Relaxed structures from a DFT study of an adlayer of CHC on Si-terminated NiSi2(111)

They can include metastable forms and reference structures, such as a clean host or a free molecule. Learned potentials proposed many of the starting structures, and made any amorphous part.

A slab (C8H4Ni36Si72), relaxed in rev-vdW-DF2 with the first 54 atoms held:
120
Lattice="11.5344 0 0 -5.7672 9.9891 0 0 0 30" pbc="T T F"
Si 0 2.22 6
Si 3.845 2.22 6
Si 7.69 2.22 6
Si -1.922 5.55 6
Si 1.922 5.55 6
Si 5.767 5.55 6
Si -3.845 8.879 6
Si 0 8.879 6
Si 3.845 8.879 6
Ni 1.922 1.11 6.785
Ni 5.767 1.11 6.785
Ni 9.612 1.11 6.785
Ni 0 4.44 6.785
Ni 3.845 4.44 6.785
Ni 7.69 4.44 6.785
Ni -1.922 7.769 6.785
Ni 1.922 7.769 6.785
Ni 5.767 7.769 6.785
Si 0 0 7.57
Si 3.845 0 7.57
Si 7.69 0 7.57
Si -1.922 3.33 7.57
Si 1.922 3.33 7.57
Si 5.767 3.33 7.57
Si -3.845 6.659 7.57
Si 0 6.659 7.57
Si 3.845 6.659 7.57
Si 1.922 1.11 9.139
Si 5.767 1.11 9.139
Si 9.612 1.11 9.139
Si 0 4.44 9.139
Si 3.845 4.44 9.139
Si 7.69 4.44 9.139
Si -1.922 7.769 9.139
Si 1.922 7.769 9.139
Si 5.767 7.769 9.139
Ni 0 0 9.924
Ni 3.845 0 9.924
Ni 7.69 0 9.924
Ni -1.922 3.33 9.924
Ni 1.922 3.33 9.924
Ni 5.767 3.33 9.924
Ni -3.845 6.659 9.924
Ni 0 6.659 9.924
Ni 3.845 6.659 9.924
Si 0 2.22 10.709
Si 3.845 2.22 10.709
Si 7.69 2.22 10.709
Si -1.922 5.55 10.709
Si 1.922 5.55 10.709
Si 5.767 5.55 10.709
Si -3.845 8.879 10.709
Si 0 8.879 10.709
Si 3.845 8.879 10.709
Si 3.864 0.011 12.268
Si 7.721 0.002 12.28
Si 11.527 0.005 12.304
Si -1.869 3.327 12.294
Si 1.929 3.28 12.286
Si 5.814 3.324 12.255
Si 0.032 6.643 12.275
Si 3.875 6.612 12.261
Si -3.813 6.653 12.266
Ni 7.728 2.232 13.046
Ni 1.947 5.479 13.025
Ni 5.823 5.528 13.048
Ni 3.845 8.816 13.044
Ni -3.826 8.881 13.021
Ni 0.015 8.895 13.046
Ni 3.905 2.226 13.055
Ni -1.889 5.558 13.078
Ni 0.008 2.211 13.194
Si 3.903 4.431 13.845
Si 1.919 7.705 13.801
Si 1.983 1.111 13.871
Si 5.823 1.127 13.881
Si 9.609 1.054 13.893
Si 7.76 4.433 13.908
Si -1.912 7.785 13.857
Si 5.803 7.758 13.853
Si 0.022 4.446 13.978
Si 7.744 2.247 15.446
Si 3.926 2.259 15.428
Si 2.049 5.439 15.374
Si 5.881 5.503 15.397
Si 3.842 8.748 15.398
Si -3.811 8.909 15.363
Si 0 8.892 15.365
Si -1.854 5.605 15.452
Si 0.08 2.277 15.635
Ni 1.838 7.575 16.038
Ni 9.464 0.875 16.17
Ni 2.017 1.11 16.188
Ni 5.823 1.09 16.2
Ni 3.994 4.459 16.171
Ni 5.833 7.739 16.163
Ni -1.93 7.849 16.155
Ni 7.791 4.459 16.251
Ni 0.11 4.674 16.313
Si 3.979 6.668 16.946
Si -5.667 9.915 16.921
Si 5.866 3.314 16.954
Si 2.072 3.38 16.958
Si 7.663 6.603 17.031
Si 1.827 9.809 16.985
Si 3.962 0.139 17.11
C -1.114 2.295 17.197
Si -1.949 3.918 17.487
Si -0.162 7.433 17.847
C 10.552 1.101 17.931
C -0.435 5.59 18.023
C 2.471 7.09 17.99
C -2.966 7.914 18.049
C 1.556 8.18 17.96
C -1.669 8.463 18.127
H -3.763 8.684 18.137
H 2.068 6.147 18.404
C -1.374 5.041 18.832
H 10.107 0.945 18.92
H -1.833 5.472 19.726

A slab (C8H4Ni36Si72), relaxed in rev-vdW-DF2 with the first 54 atoms held:
120
Lattice="11.5344 0 0 -5.7672 9.9891 0 0 0 30" pbc="T T F"
Si 0 2.22 6
Si 3.845 2.22 6
Si 7.69 2.22 6
Si -1.922 5.55 6
Si 1.922 5.55 6
Si 5.767 5.55 6
Si -3.845 8.879 6
Si 0 8.879 6
Si 3.845 8.879 6
Ni 1.922 1.11 6.785
Ni 5.767 1.11 6.785
Ni 9.612 1.11 6.785
Ni 0 4.44 6.785
Ni 3.845 4.44 6.785
Ni 7.69 4.44 6.785
Ni -1.922 7.769 6.785
Ni 1.922 7.769 6.785
Ni 5.767 7.769 6.785
Si 0 0 7.57
Si 3.845 0 7.57
Si 7.69 0 7.57
Si -1.922 3.33 7.57
Si 1.922 3.33 7.57
Si 5.767 3.33 7.57
Si -3.845 6.659 7.57
Si 0 6.659 7.57
Si 3.845 6.659 7.57
Si 1.922 1.11 9.139
Si 5.767 1.11 9.139
Si 9.612 1.11 9.139
Si 0 4.44 9.139
Si 3.845 4.44 9.139
Si 7.69 4.44 9.139
Si -1.922 7.769 9.139
Si 1.922 7.769 9.139
Si 5.767 7.769 9.139
Ni 0 0 9.924
Ni 3.845 0 9.924
Ni 7.69 0 9.924
Ni -1.922 3.33 9.924
Ni 1.922 3.33 9.924
Ni 5.767 3.33 9.924
Ni -3.845 6.659 9.924
Ni 0 6.659 9.924
Ni 3.845 6.659 9.924
Si 0 2.22 10.709
Si 3.845 2.22 10.709
Si 7.69 2.22 10.709
Si -1.922 5.55 10.709
Si 1.922 5.55 10.709
Si 5.767 5.55 10.709
Si -3.845 8.879 10.709
Si 0 8.879 10.709
Si 3.845 8.879 10.709
Si 0.003 0.013 12.312
Si 7.713 0.001 12.27
Si -1.877 3.314 12.294
Si 1.941 3.258 12.286
Si 5.81 3.333 12.265
Si 0.043 6.639 12.265
Si 3.875 6.63 12.251
Si -3.799 6.672 12.275
Si -1.889 9.985 12.278
Ni 7.712 2.22 13.021
Ni 1.972 5.463 13.003
Ni 3.828 8.837 13.01
Ni 3.915 2.203 13.083
Ni -1.87 5.55 13.054
Ni 5.821 5.572 13.06
Ni -3.81 8.883 13.069
Ni 0.028 8.862 13.068
Ni 0 2.217 13.206
Si 3.939 4.41 13.839
Si 7.757 4.437 13.844
Si 1.94 7.681 13.807
Si 5.768 7.816 13.847
Si 9.591 1.049 13.942
Si 1.983 1.109 13.887
Si 5.836 1.095 13.895
Si -1.918 7.777 13.915
Si 0.05 4.488 13.962
Si 2.166 5.408 15.33
Si 7.736 2.274 15.39
Si 5.9 5.598 15.377
Si -1.816 5.653 15.418
Si 3.684 8.74 15.389
Si -0.022 8.85 15.402
Si 4.003 2.215 15.477
Si -3.827 8.943 15.452
Si 0.235 2.503 15.578
Ni 1.77 7.452 16.036
Ni 5.672 7.938 16.112
Ni 9.344 0.863 16.233
Ni 5.9 1.033 16.226
Ni 2.047 1.193 16.204
Ni 4.09 4.428 16.187
Ni 7.784 4.518 16.155
Ni 0.196 4.836 16.311
Ni -1.966 7.848 16.297
C -1.083 2.337 16.934
Si 5.956 3.284 16.935
Si 3.921 0.062 16.986
Si 2.116 3.452 16.979
Si 7.604 6.669 17.03
Si 1.845 9.667 17.054
Si -1.931 3.934 17.344
Si 4.308 6.442 17.315
Si 0.46 0.087 17.383
Si -0.127 7.222 17.57
C 10.603 1.246 17.818
C 1.61 8.012 17.95
C 2.575 6.956 17.968
C 6.012 7.142 17.967
C -0.447 5.463 18.087
C 5.733 8.504 18.23
H 2.165 5.994 18.331
H 4.754 8.706 18.705
H 10.135 1.246 18.813
C -1.379 4.848 18.841
H -1.871 5.218 19.745

A slab (C8H4Ni36Si72), relaxed in rev-vdW-DF2 with the first 54 atoms held:
120
Lattice="11.5344 0 0 -5.7672 9.9891 0 0 0 30" pbc="T T F"
Si 0 2.22 6
Si 3.845 2.22 6
Si 7.69 2.22 6
Si -1.922 5.55 6
Si 1.922 5.55 6
Si 5.767 5.55 6
Si -3.845 8.879 6
Si 0 8.879 6
Si 3.845 8.879 6
Ni 1.922 1.11 6.785
Ni 5.767 1.11 6.785
Ni 9.612 1.11 6.785
Ni 0 4.44 6.785
Ni 3.845 4.44 6.785
Ni 7.69 4.44 6.785
Ni -1.922 7.769 6.785
Ni 1.922 7.769 6.785
Ni 5.767 7.769 6.785
Si 0 0 7.57
Si 3.845 0 7.57
Si 7.69 0 7.57
Si -1.922 3.33 7.57
Si 1.922 3.33 7.57
Si 5.767 3.33 7.57
Si -3.845 6.659 7.57
Si 0 6.659 7.57
Si 3.845 6.659 7.57
Si 1.922 1.11 9.139
Si 5.767 1.11 9.139
Si 9.612 1.11 9.139
Si 0 4.44 9.139
Si 3.845 4.44 9.139
Si 7.69 4.44 9.139
Si -1.922 7.769 9.139
Si 1.922 7.769 9.139
Si 5.767 7.769 9.139
Ni 0 0 9.924
Ni 3.845 0 9.924
Ni 7.69 0 9.924
Ni -1.922 3.33 9.924
Ni 1.922 3.33 9.924
Ni 5.767 3.33 9.924
Ni -3.845 6.659 9.924
Ni 0 6.659 9.924
Ni 3.845 6.659 9.924
Si 0 2.22 10.709
Si 3.845 2.22 10.709
Si 7.69 2.22 10.709
Si -1.922 5.55 10.709
Si 1.922 5.55 10.709
Si 5.767 5.55 10.709
Si -3.845 8.879 10.709
Si 0 8.879 10.709
Si 3.845 8.879 10.709
Si -1.891 3.306 12.29
Si 1.944 3.304 12.277
Si 5.783 3.304 12.286
Si -3.819 6.627 12.288
Si 0.038 6.629 12.292
Si 3.858 6.628 12.282
Si -5.725 9.986 12.264
Si -1.877 9.984 12.265
Si 1.971 9.987 12.265
Ni -3.798 8.876 13.015
Ni 0.057 8.888 13.016
Ni 3.89 8.878 13.013
Ni 0.027 2.196 13.077
Ni 3.863 2.196 13.069
Ni 7.714 2.198 13.07
Ni -1.895 5.518 13.072
Ni 1.944 5.502 13.104
Ni 5.77 5.521 13.053
Si -1.863 7.763 13.746
Si 7.707 4.428 13.825
Si 1.976 7.753 13.771
Si 5.817 7.758 13.753
Si 1.949 1.078 13.889
Si 5.796 1.088 13.894
Si 9.641 1.081 13.883
Si 0.021 4.401 13.911
Si 3.877 4.401 13.915
Si 3.857 2.147 15.445
Si 7.744 2.189 15.433
Si -3.73 8.829 15.362
Si 0.135 8.846 15.369
Si 3.94 8.842 15.364
Si 0.067 2.158 15.468
Si 1.969 5.424 15.519
Si -1.872 5.458 15.489
Si 5.776 5.465 15.454
Ni -1.752 7.726 16.003
Ni 2.076 7.692 16.034
Ni 5.895 7.723 16.014
Ni 7.709 4.41 16.114
Ni 1.968 0.978 16.237
Ni 5.83 1.028 16.222
Ni 9.656 1.015 16.206
Ni 0.027 4.341 16.241
Ni 3.918 4.335 16.269
Si -3.723 6.639 16.831
Si 0.116 6.59 16.908
Si 3.96 6.588 16.914
Si 1.964 3.225 17.018
Si 9.637 3.243 17.042
Si 5.786 3.214 17.113
Si -5.723 9.957 17.066
Si -1.846 9.951 17.065
Si 1.987 9.954 17.055
C -2.307 8.335 17.839
C 1.52 8.346 17.846
C 5.369 8.346 17.849
C 7.364 3.644 17.953
C -3.188 7.516 18.422
C 4.49 7.546 18.46
C 0.625 7.565 18.456
C 8.493 3.266 18.562
H -3.669 7.594 19.401
H 0.141 7.684 19.43
H 4.021 7.651 19.443
H 8.623 2.807 19.549

A slab (C8H4Ni36Si72), relaxed in rev-vdW-DF2 with the first 54 atoms held:
120
Lattice="11.5344 0 0 -5.7672 9.9891 0 0 0 30" pbc="T T F"
Si 0 2.22 6
Si 3.845 2.22 6
Si 7.69 2.22 6
Si -1.922 5.55 6
Si 1.922 5.55 6
Si 5.767 5.55 6
Si -3.845 8.879 6
Si 0 8.879 6
Si 3.845 8.879 6
Ni 1.922 1.11 6.785
Ni 5.767 1.11 6.785
Ni 9.612 1.11 6.785
Ni 0 4.44 6.785
Ni 3.845 4.44 6.785
Ni 7.69 4.44 6.785
Ni -1.922 7.769 6.785
Ni 1.922 7.769 6.785
Ni 5.767 7.769 6.785
Si 0 0 7.57
Si 3.845 0 7.57
Si 7.69 0 7.57
Si -1.922 3.33 7.57
Si 1.922 3.33 7.57
Si 5.767 3.33 7.57
Si -3.845 6.659 7.57
Si 0 6.659 7.57
Si 3.845 6.659 7.57
Si 1.922 1.11 9.139
Si 5.767 1.11 9.139
Si 9.612 1.11 9.139
Si 0 4.44 9.139
Si 3.845 4.44 9.139
Si 7.69 4.44 9.139
Si -1.922 7.769 9.139
Si 1.922 7.769 9.139
Si 5.767 7.769 9.139
Ni 0 0 9.924
Ni 3.845 0 9.924
Ni 7.69 0 9.924
Ni -1.922 3.33 9.924
Ni 1.922 3.33 9.924
Ni 5.767 3.33 9.924
Ni -3.845 6.659 9.924
Ni 0 6.659 9.924
Ni 3.845 6.659 9.924
Si 0 2.22 10.709
Si 3.845 2.22 10.709
Si 7.69 2.22 10.709
Si -1.922 5.55 10.709
Si 1.922 5.55 10.709
Si 5.767 5.55 10.709
Si -3.845 8.879 10.709
Si 0 8.879 10.709
Si 3.845 8.879 10.709
Si -1.902 3.305 12.277
Si 1.935 3.304 12.291
Si 5.796 3.305 12.285
Si -3.803 6.629 12.282
Si 0.019 6.625 12.293
Si 3.87 6.627 12.288
Si -5.726 9.986 12.266
Si -1.88 9.985 12.264
Si 1.963 9.985 12.264
Ni -3.795 8.878 13.009
Ni 0.039 8.886 13.018
Ni 3.89 8.875 13.014
Ni 0.013 2.195 13.075
Ni 3.866 2.196 13.066
Ni 7.713 2.198 13.073
Ni -1.906 5.503 13.104
Ni 1.938 5.514 13.077
Ni 5.804 5.521 13.051
Si 5.822 7.757 13.745
Si 3.882 4.424 13.823
Si -1.871 7.753 13.769
Si 1.969 7.762 13.755
Si 1.946 1.08 13.878
Si 5.794 1.088 13.896
Si 9.637 1.077 13.89
Si 0.029 4.399 13.912
Si 7.708 4.404 13.917
Si 7.761 2.148 15.447
Si 3.876 2.186 15.429
Si 5.819 5.456 15.449
Si -3.72 8.839 15.36
Si 0.088 8.849 15.372
Si 3.957 8.828 15.361
Si 0.015 2.155 15.47
Si -1.91 5.426 15.52
Si 1.932 5.462 15.5
Ni -1.778 7.697 16.032
Ni 2.042 7.733 16.014
Ni 5.933 7.713 16.002
Ni 3.881 4.408 16.112
Ni 1.972 1.01 16.198
Ni 5.799 1.034 16.228
Ni 9.658 0.975 16.238
Ni 0.028 4.343 16.248
Ni 7.676 4.331 16.266
Si 3.955 6.637 16.823
Si -3.739 6.588 16.912
Si 0.104 6.591 16.916
Si 1.966 3.234 17.033
Si 9.639 3.223 17.021
Si -1.87 9.954 17.047
Si 5.806 3.227 17.123
Si -5.696 9.944 17.069
Si 1.962 9.964 17.07
C -2.333 8.348 17.845
C 5.376 8.325 17.834
C 4.208 3.644 17.95
C 1.514 8.355 17.853
C 4.486 7.511 18.413
C -3.219 7.562 18.46
C 0.635 7.555 18.461
C 3.086 3.256 18.565
H 4.002 7.594 19.392
H -3.7 7.674 19.436
H 0.163 7.661 19.443
H 2.962 2.787 19.547

A slab (C14H7Ni36Si72), relaxed in rev-vdW-DF2 with the first 54 atoms held:
129
Lattice="11.5344 0 0 -5.7672 9.9891 0 0 0 30" pbc="T T F"
Si 0 2.22 6
Si 3.845 2.22 6
Si 7.69 2.22 6
Si -1.922 5.55 6
Si 1.922 5.55 6
Si 5.767 5.55 6
Si -3.845 8.879 6
Si 0 8.879 6
Si 3.845 8.879 6
Ni 1.922 1.11 6.785
Ni 5.767 1.11 6.785
Ni 9.612 1.11 6.785
Ni 0 4.44 6.785
Ni 3.845 4.44 6.785
Ni 7.69 4.44 6.785
Ni -1.922 7.769 6.785
Ni 1.922 7.769 6.785
Ni 5.767 7.769 6.785
Si 0 0 7.57
Si 3.845 0 7.57
Si 7.69 0 7.57
Si -1.922 3.33 7.57
Si 1.922 3.33 7.57
Si 5.767 3.33 7.57
Si -3.845 6.659 7.57
Si 0 6.659 7.57
Si 3.845 6.659 7.57
Si 1.922 1.11 9.139
Si 5.767 1.11 9.139
Si 9.612 1.11 9.139
Si 0 4.44 9.139
Si 3.845 4.44 9.139
Si 7.69 4.44 9.139
Si -1.922 7.769 9.139
Si 1.922 7.769 9.139
Si 5.767 7.769 9.139
Ni 0 0 9.924
Ni 3.845 0 9.924
Ni 7.69 0 9.924
Ni -1.922 3.33 9.924
Ni 1.922 3.33 9.924
Ni 5.767 3.33 9.924
Ni -3.845 6.659 9.924
Ni 0 6.659 9.924
Ni 3.845 6.659 9.924
Si 0 2.22 10.709
Si 3.845 2.22 10.709
Si 7.69 2.22 10.709
Si -1.922 5.55 10.709
Si 1.922 5.55 10.709
Si 5.767 5.55 10.709
Si -3.845 8.879 10.709
Si 0 8.879 10.709
Si 3.845 8.879 10.709
Si -0.013 0.025 12.307
Si 7.714 0.02 12.287
Si -1.912 3.314 12.313
Si 1.934 3.28 12.289
Si 5.798 3.328 12.263
Si -3.817 6.648 12.26
Si 0.047 6.637 12.272
Si 3.872 6.635 12.257
Si -1.885 9.978 12.268
Ni 1.984 5.485 13.012
Ni 3.837 8.839 13.03
Ni -3.833 8.861 12.992
Ni 3.908 2.196 13.054
Ni 7.671 2.23 13.105
Ni -1.882 5.559 13.05
Ni 5.81 5.554 13.051
Ni 0.037 8.869 13.051
Ni -0.008 2.244 13.185
Si 1.974 1.069 13.802
Si 1.936 7.708 13.849
Si 3.933 4.385 13.876
Si 7.753 4.453 13.92
Si -1.93 7.806 13.889
Si 5.779 7.8 13.869
Si 5.795 1.08 13.991
Si 9.59 1.055 13.976
Si 0.044 4.51 13.976
Si 2.162 5.448 15.339
Si -3.888 8.902 15.346
Si 5.856 5.59 15.367
Si -1.879 5.665 15.393
Si 3.732 8.757 15.413
Si -0.014 8.852 15.392
Si 3.956 2.181 15.451
Si 7.665 2.267 15.515
Si 0.207 2.441 15.53
Ni 1.994 1.094 16.037
Ni 1.759 7.474 16.093
Ni 5.693 7.811 16.134
Ni 4.038 4.381 16.206
Ni 7.765 4.557 16.245
Ni -1.96 7.891 16.176
Ni 9.324 0.88 16.273
Ni 0.172 4.883 16.295
Ni 5.754 0.965 16.368
C -1.057 2.339 16.929
Si 2.002 3.42 16.969
Si 5.935 3.368 17.046
Si 1.836 9.692 17.058
Si -1.875 3.957 17.33
Si 4.24 6.371 17.356
Si 7.509 6.406 17.484
Si 0.632 0.159 17.561
C 10.69 1.279 17.832
Si -0.073 7.306 17.881
C 2.562 6.968 17.993
C 5.859 7.124 18.035
C -2.9 7.787 18.036
C 1.638 8.063 18.019
C 2.405 1.03 18.101
C -0.399 5.491 18.093
Si 4.095 0.191 18.169
C -1.588 8.317 18.174
C 5.656 8.527 18.165
C 5.45 1.355 18.318
H -3.651 8.548 18.301
H 2.111 6.026 18.366
C 2.328 2.382 18.496
H 4.642 8.826 18.485
C 5.738 2.608 18.726
H 10.217 1.305 18.826
C -1.354 4.883 18.837
H 2.855 2.767 19.38
H 5.584 3.031 19.725
H -1.827 5.242 19.756

A slab (C14H7Ni36Si72), relaxed in rev-vdW-DF2 with the first 54 atoms held:
129
Lattice="11.5344 0 0 -5.7672 9.9891 0 0 0 30" pbc="T T F"
Si 0 2.22 6
Si 3.845 2.22 6
Si 7.69 2.22 6
Si -1.922 5.55 6
Si 1.922 5.55 6
Si 5.767 5.55 6
Si -3.845 8.879 6
Si 0 8.879 6
Si 3.845 8.879 6
Ni 1.922 1.11 6.785
Ni 5.767 1.11 6.785
Ni 9.612 1.11 6.785
Ni 0 4.44 6.785
Ni 3.845 4.44 6.785
Ni 7.69 4.44 6.785
Ni -1.922 7.769 6.785
Ni 1.922 7.769 6.785
Ni 5.767 7.769 6.785
Si 0 0 7.57
Si 3.845 0 7.57
Si 7.69 0 7.57
Si -1.922 3.33 7.57
Si 1.922 3.33 7.57
Si 5.767 3.33 7.57
Si -3.845 6.659 7.57
Si 0 6.659 7.57
Si 3.845 6.659 7.57
Si 1.922 1.11 9.139
Si 5.767 1.11 9.139
Si 9.612 1.11 9.139
Si 0 4.44 9.139
Si 3.845 4.44 9.139
Si 7.69 4.44 9.139
Si -1.922 7.769 9.139
Si 1.922 7.769 9.139
Si 5.767 7.769 9.139
Ni 0 0 9.924
Ni 3.845 0 9.924
Ni 7.69 0 9.924
Ni -1.922 3.33 9.924
Ni 1.922 3.33 9.924
Ni 5.767 3.33 9.924
Ni -3.845 6.659 9.924
Ni 0 6.659 9.924
Ni 3.845 6.659 9.924
Si 0 2.22 10.709
Si 3.845 2.22 10.709
Si 7.69 2.22 10.709
Si -1.922 5.55 10.709
Si 1.922 5.55 10.709
Si 5.767 5.55 10.709
Si -3.845 8.879 10.709
Si 0 8.879 10.709
Si 3.845 8.879 10.709
Si 11.522 0.012 12.269
Si -1.912 3.345 12.307
Si 1.935 3.325 12.291
Si 5.801 3.299 12.272
Si 0.031 6.649 12.277
Si -3.82 6.676 12.266
Si 3.877 6.658 12.272
Si -1.9 9.945 12.275
Si 1.915 9.968 12.288
Ni 3.86 2.176 12.998
Ni 5.818 5.523 13.015
Ni -3.867 8.902 13.04
Ni 3.841 8.873 13.029
Ni 0.007 2.216 13.062
Ni 7.721 2.201 13.092
Ni -1.921 5.59 13.075
Ni 1.977 5.56 13.065
Ni 0.01 8.822 13.136
Si 3.908 4.398 13.812
Si 0.009 4.479 13.829
Si 1.952 1.143 13.921
Si 5.778 1.08 13.871
Si 9.638 1.078 13.912
Si 7.72 4.439 13.94
Si 5.754 7.734 13.862
Si -1.946 7.779 14.005
Si 1.963 7.78 13.991
Si -3.846 8.938 15.334
Si 3.929 2.206 15.351
Si 0.044 2.28 15.39
Si 5.814 5.527 15.371
Si 1.997 5.561 15.406
Si 3.868 8.862 15.42
Si 7.755 2.209 15.463
Si -1.93 5.624 15.512
Si 0.051 8.791 15.561
Ni 3.945 4.385 16.042
Ni 5.789 1.024 16.118
Ni 0.028 4.5 16.106
Ni 5.755 7.721 16.116
Ni 9.673 1.124 16.222
Ni 1.999 1.397 16.248
Ni 7.711 4.473 16.237
Ni -2.029 7.859 16.346
Ni 2.012 7.716 16.351
Si 0.009 6.657 16.994
Si 7.777 0.111 17.117
C 0.053 1.068 17.111
Si 1.886 3.581 17.053
Si -1.496 3.258 17.274
Si -4.933 9.412 17.432
Si 3.581 0.269 17.464
Si 3.548 6.269 17.511
Si 6.196 3.122 17.788
Si 6.957 6.223 17.858
C 6.444 1.263 18.037
C -0.853 1.689 18
C 4.39 3.487 17.996
C 3.35 4.452 17.965
C 5.25 6.941 18.031
C -3.21 8.774 17.972
C 5.323 0.383 18.118
H 3.961 2.465 18.076
C 8.785 4.349 18.061
C 5.244 8.349 18.077
C -3.121 7.399 18.233
H 4.261 8.844 18.152
C 7.383 4.44 18.289
H -2.191 5.271 18.271
H -0.162 9.324 18.349
C 0.014 6.665 18.826
H -2.299 7.031 18.856
H 10.406 1.232 18.959
C 0.039 6.654 20.047
H 0.075 6.643 21.118

A slab (C14H7Ni36Si72), relaxed in rev-vdW-DF2 with the first 54 atoms held:
129
Lattice="11.5344 0 0 -5.7672 9.9891 0 0 0 30" pbc="T T F"
Si 0 2.22 6
Si 3.845 2.22 6
Si 7.69 2.22 6
Si -1.922 5.55 6
Si 1.922 5.55 6
Si 5.767 5.55 6
Si -3.845 8.879 6
Si 0 8.879 6
Si 3.845 8.879 6
Ni 1.922 1.11 6.785
Ni 5.767 1.11 6.785
Ni 9.612 1.11 6.785
Ni 0 4.44 6.785
Ni 3.845 4.44 6.785
Ni 7.69 4.44 6.785
Ni -1.922 7.769 6.785
Ni 1.922 7.769 6.785
Ni 5.767 7.769 6.785
Si 0 0 7.57
Si 3.845 0 7.57
Si 7.69 0 7.57
Si -1.922 3.33 7.57
Si 1.922 3.33 7.57
Si 5.767 3.33 7.57
Si -3.845 6.659 7.57
Si 0 6.659 7.57
Si 3.845 6.659 7.57
Si 1.922 1.11 9.139
Si 5.767 1.11 9.139
Si 9.612 1.11 9.139
Si 0 4.44 9.139
Si 3.845 4.44 9.139
Si 7.69 4.44 9.139
Si -1.922 7.769 9.139
Si 1.922 7.769 9.139
Si 5.767 7.769 9.139
Ni 0 0 9.924
Ni 3.845 0 9.924
Ni 7.69 0 9.924
Ni -1.922 3.33 9.924
Ni 1.922 3.33 9.924
Ni 5.767 3.33 9.924
Ni -3.845 6.659 9.924
Ni 0 6.659 9.924
Ni 3.845 6.659 9.924
Si 0 2.22 10.709
Si 3.845 2.22 10.709
Si 7.69 2.22 10.709
Si -1.922 5.55 10.709
Si 1.922 5.55 10.709
Si 5.767 5.55 10.709
Si -3.845 8.879 10.709
Si 0 8.879 10.709
Si 3.845 8.879 10.709
Si -0.006 0.028 12.314
Si 7.717 0.022 12.284
Si -1.898 3.318 12.309
Si 1.939 3.267 12.294
Si 5.793 3.326 12.263
Si 0.056 6.635 12.268
Si 3.875 6.627 12.256
Si -3.81 6.655 12.258
Si -1.888 9.978 12.273
Ni 1.988 5.474 13.012
Ni -1.872 5.561 13.046
Ni 5.82 5.558 13.037
Ni 3.837 8.832 13.023
Ni -3.833 8.867 13.008
Ni 0.042 8.87 13.047
Ni 3.905 2.184 13.062
Ni 7.678 2.24 13.091
Ni -0.003 2.244 13.202
Si 1.932 7.695 13.84
Si 1.967 1.073 13.868
Si 9.593 1.056 13.946
Si 3.949 4.378 13.865
Si 7.761 4.464 13.909
Si -1.924 7.807 13.884
Si 5.777 7.794 13.865
Si 5.798 1.082 13.979
Si 0.051 4.501 13.984
Si 2.177 5.425 15.338
Si 5.857 5.588 15.354
Si -1.852 5.67 15.386
Si 3.713 8.744 15.389
Si -3.88 8.885 15.364
Si -0.009 8.856 15.387
Si 3.938 2.132 15.473
Si 7.669 2.296 15.49
Si 0.2 2.452 15.581
Ni 1.96 1.068 16.148
Ni 1.755 7.451 16.085
Ni 5.658 7.816 16.141
Ni 9.319 0.879 16.224
Ni 4.058 4.352 16.18
Ni 7.784 4.597 16.229
Ni -1.949 7.886 16.166
Ni 0.186 4.878 16.306
Ni 5.792 0.97 16.357
C -1.106 2.35 16.955
Si 2.052 3.426 16.991
Si 5.976 3.377 17.049
Si 1.858 9.671 17.037
Si 0.334 0.028 17.306
Si -1.884 3.987 17.345
Si 4.245 6.314 17.354
Si 7.536 6.451 17.476
C 10.565 1.25 17.826
Si -0.058 7.298 17.879
C 2.721 1.222 17.989
C 2.572 6.942 17.983
C 5.856 7.079 18.036
C -2.888 7.863 18.024
C 1.659 8.047 18.01
Si 4.286 0.225 18.132
C -0.396 5.489 18.102
C -1.554 8.344 18.152
C 5.584 8.465 18.195
H -3.623 8.655 18.25
C 5.67 1.337 18.362
H 2.11 6.008 18.364
C 2.524 2.456 18.527
H 4.569 8.701 18.568
C 5.976 2.599 18.732
H 10.105 1.244 18.823
C -1.36 4.901 18.852
H 2.977 2.847 19.448
H 5.922 3.012 19.745
H -1.826 5.272 19.77
